Relaxed surfaces of SClCu2 (Pmn21)

Miller indices refer to the conventional cell with roughly a = 3.7 Å, b = 7.7 Å, c = 5.2 Å. A slab's termination, or an adsorbate's site, needn't be the most stable one. Unless it was free, the lattice is the bulk crystal's, which may come from another functional.

A (010) slab (4 Cl, 8 Cu and 4 S atoms), relaxed in r2SCAN:
16
Lattice="3.7375 0 0 0 5.2291 0 0 0 27.5854" pbc="T T F"
Cl 1.869 2.536 6.936
Cu 0 1.62 7.65
S 0 5.152 8.985
Cu 1.869 4.055 9.305
Cu 0 1.406 10.624
S 1.869 2.551 10.891
Cu 1.869 3.722 12.726
Cl 0 5.168 12.849
Cl 1.869 2.553 14.736
Cu 0 1.108 14.859
S 0 5.166 16.695
Cu 1.869 4.02 16.962
Cu 0 1.441 18.28
S 1.869 2.537 18.6
Cu 1.869 4.234 19.935
Cl 0 5.15 20.65

A (011) slab (6 Cl, 12 Cu and 6 S atoms), relaxed in r2SCAN with the first 8 atoms held:
24
Lattice="3.7375 0 0 0 9.2756 0 0 0 26.0124" pbc="T T F"
Cl 0 3.943 11.406
Cu 0 6.574 11.389
S 1.869 7.044 12.445
Cu 1.869 9.22 12.748
Cu 0 2.931 13.507
S 0 0.758 13.57
Cu 1.869 6.193 14.446
Cl 1.869 3.867 14.623
Cl 0 0.988 7.038
Cu 0 3.049 7.735
S 1.869 4.177 7.98
Cu 1.869 6.173 8.8
Cu 0 0.06 9.072
S 0 7.154 9.251
Cu 1.869 3.285 9.989
Cl 1.869 0.946 10.319
Cu 0 0.793 15.736
Cl 0 6.701 15.8
S 1.869 1.176 16.833
Cu 1.869 8.628 17.843
Cu 0 5.593 17.872
Cu 1.869 2.977 18.052
S 0 3.665 18.822
Cl 1.869 6.782 18.886
